Relaxed structures: Fm-3m Rh(100) on Pnma TiSi(001)

10 cells of Rh(100) on 3 of TiSi(001), with [001] along [1-10]; the film is strained by +0.9% and −2.7% in the plane and +0.9% along its normal. The learned potential PET-MAD placed the film on the substrate, for up to three pairs of terminations. DFT then relaxed up to 6 Å on each side of the interface, with the rest of the substrate held and the rest of the film rigid, and the same atoms of each slab alone.

The interface (Rh70Si30Ti30), relaxed in r2SCAN+rVV10:
130
Lattice="3.6269 6.4998 0 -7.2539 6.4998 0 0 0 38.4" pbc="T T F"
Si -4.535 6.716 7.176
Si -0.908 6.716 7.176
Si 2.719 6.716 7.176
Ti 0.904 1.908 7.275
Ti -2.723 8.408 7.275
Ti 0.904 8.408 7.275
Si -0.909 3.554 8.101
Si -4.536 10.054 8.101
Si -0.909 10.054 8.101
Ti -2.722 5.382 8.336
Ti 0.905 5.382 8.336
Ti -2.722 11.882 8.336
Ti -0.908 1.163 9.624
Ti -4.535 7.663 9.624
Ti -0.908 7.663 9.624
Si -2.721 2.981 9.659
Si 0.906 2.981 9.659
Si -2.721 9.481 9.659
Si -6.348 6.213 10.735
Si -2.721 6.213 10.735
Si 0.906 6.213 10.735
Ti -4.534 4.403 10.784
Ti -0.907 4.403 10.784
Ti -4.534 10.903 10.784
Ti 0.907 2.107 12.072
Ti -2.72 8.607 12.072
Ti 0.907 8.607 12.072
Si -4.534 6.786 12.155
Si -0.907 6.786 12.155
Si 2.72 6.786 12.155
Si -0.907 3.536 13.205
Si -4.534 10.036 13.205
Si -0.907 10.036 13.205
Ti 0.904 5.339 13.262
Ti -2.712 5.36 13.321
Ti -2.718 11.847 13.255
Ti -0.95 1.174 14.508
Si 0.923 2.928 14.646
Ti -4.503 7.637 14.563
Ti -0.967 7.643 14.572
Si -2.753 2.967 14.693
Si -2.719 9.477 14.685
Si 0.892 6.237 15.624
Si -6.353 6.258 15.615
Ti -0.867 4.335 15.768
Ti -4.565 4.426 15.837
Si -2.757 6.208 15.828
Ti -4.536 10.929 15.752
Si 2.619 7.043 17.044
Ti -5.948 8.361 16.991
Si -0.867 6.737 17.1
Ti -2.558 8.626 17.212
Ti 0.631 8.683 17.184
Si -4.27 6.622 17.884
Ti -2.138 4.908 18.137
Ti 0.913 5.198 18.085
Si -4.452 10 18.09
Ti -3.019 12.039 18.05
Si -0.722 2.709 18.298
Si -0.899 10.53 18.351
Rh 1.886 7.157 19.371
Rh -0.776 6.673 19.484
Rh -4.039 8.366 19.628
Rh 0.681 1.383 19.834
Rh -2.629 3.148 19.821
Rh -0.087 4.042 20.033
Rh -3.332 5.846 19.979
Rh -1.578 9.096 19.979
Rh 2.472 4.602 20.056
Rh -5.831 5.233 20.14
Rh -1.017 2.262 21.805
Rh 1.544 2.935 21.848
Rh 0.83 5.634 21.834
Rh 3.362 6.259 21.84
Rh -2.452 7.474 21.832
Rh 0.082 8.107 21.805
Rh -4.19 4.198 21.876
Rh -1.694 4.92 21.85
Rh -4.985 6.921 21.875
Rh -3.149 10.037 21.865
Rh 0.638 1.335 23.749
Rh -2.597 3.27 23.727
Rh -0.07 3.932 23.718
Rh 2.463 4.581 23.706
Rh -3.349 5.871 23.736
Rh -0.808 6.519 23.742
Rh 1.725 7.188 23.735
Rh -4.066 8.474 23.747
Rh -1.512 9.106 23.733
Rh -2.252 11.719 23.725
Rh -0.983 2.301 25.64
Rh 1.556 2.951 25.64
Rh -4.247 4.251 25.64
Rh -1.708 4.901 25.64
Rh 0.831 5.551 25.64
Rh 3.369 6.201 25.64
Rh -4.973 6.851 25.64
Rh -2.434 7.501 25.64
Rh 0.105 8.151 25.64
Rh -3.159 10.101 25.64
Rh 0.65 1.326 27.55
Rh -2.614 3.276 27.55
Rh -0.075 3.926 27.55
Rh 2.464 4.576 27.55
Rh -3.339 5.876 27.55
Rh -0.8 6.526 27.55
Rh 1.738 7.176 27.55
Rh -4.065 8.476 27.55
Rh -1.526 9.126 27.55
Rh -2.251 11.726 27.55
Rh -0.98 2.299 29.453
Rh 1.559 2.949 29.453
Rh -4.244 4.249 29.453
Rh -1.706 4.899 29.453
Rh 0.833 5.549 29.453
Rh 3.372 6.199 29.453
Rh -4.97 6.849 29.453
Rh -2.431 7.499 29.453
Rh 0.108 8.149 29.453
Rh -3.156 10.099 29.453
Rh 0.656 1.324 31.285
Rh -2.609 3.274 31.285
Rh -0.07 3.924 31.285
Rh 2.469 4.574 31.285
Rh -3.334 5.874 31.285
Rh -0.795 6.524 31.285
Rh 1.744 7.174 31.285
Rh -4.059 8.474 31.285
Rh -1.521 9.124 31.285
Rh -2.246 11.724 31.285

The strained slab of Fm-3m Rh(100) alone (Rh70), relaxed in r2SCAN+rVV10:
70
Lattice="3.6269 6.4998 0 -7.2539 6.4998 0 0 0 25.6" pbc="T T F"
Rh 0.624 1.31 7.14
Rh -2.641 3.26 7.14
Rh -0.102 3.91 7.14
Rh 2.437 4.56 7.14
Rh -3.366 5.86 7.14
Rh -0.827 6.51 7.14
Rh 1.712 7.16 7.14
Rh -4.092 8.461 7.14
Rh -1.552 9.11 7.14
Rh -2.278 11.71 7.14
Rh -1.009 2.285 8.98
Rh 1.53 2.935 8.981
Rh -4.273 4.236 8.98
Rh -1.734 4.885 8.981
Rh 0.805 5.535 8.98
Rh 3.344 6.185 8.98
Rh -4.998 6.835 8.98
Rh -2.46 7.485 8.98
Rh 0.079 8.135 8.98
Rh -3.185 10.085 8.981
Rh 0.623 1.31 10.891
Rh -2.641 3.26 10.891
Rh -0.102 3.91 10.891
Rh 2.437 4.56 10.891
Rh -3.366 5.86 10.891
Rh -0.828 6.51 10.891
Rh 1.711 7.16 10.891
Rh -4.092 8.46 10.891
Rh -1.553 9.11 10.891
Rh -2.278 11.71 10.891
Rh -1.01 2.286 12.801
Rh 1.529 2.936 12.801
Rh -4.274 4.236 12.801
Rh -1.735 4.886 12.801
Rh 0.804 5.535 12.801
Rh 3.343 6.185 12.801
Rh -4.999 6.836 12.801
Rh -2.46 7.486 12.801
Rh 0.079 8.136 12.801
Rh -3.186 10.085 12.801
Rh 0.624 1.31 14.711
Rh -2.641 3.26 14.711
Rh -0.102 3.91 14.711
Rh 2.437 4.56 14.711
Rh -3.366 5.86 14.711
Rh -0.827 6.51 14.711
Rh 1.712 7.16 14.711
Rh -4.091 8.46 14.711
Rh -1.552 9.11 14.711
Rh -2.278 11.71 14.711
Rh -1.007 2.283 16.615
Rh 1.532 2.933 16.615
Rh -4.271 4.233 16.615
Rh -1.732 4.883 16.615
Rh 0.807 5.533 16.615
Rh 3.345 6.183 16.615
Rh -4.997 6.833 16.615
Rh -2.458 7.483 16.615
Rh 0.081 8.133 16.615
Rh -3.183 10.083 16.615
Rh 0.629 1.308 18.446
Rh -2.635 3.258 18.446
Rh -0.096 3.908 18.446
Rh 2.442 4.558 18.446
Rh -3.361 5.858 18.446
Rh -0.822 6.508 18.446
Rh 1.717 7.158 18.446
Rh -4.086 8.458 18.446
Rh -1.547 9.108 18.446
Rh -2.273 11.708 18.446
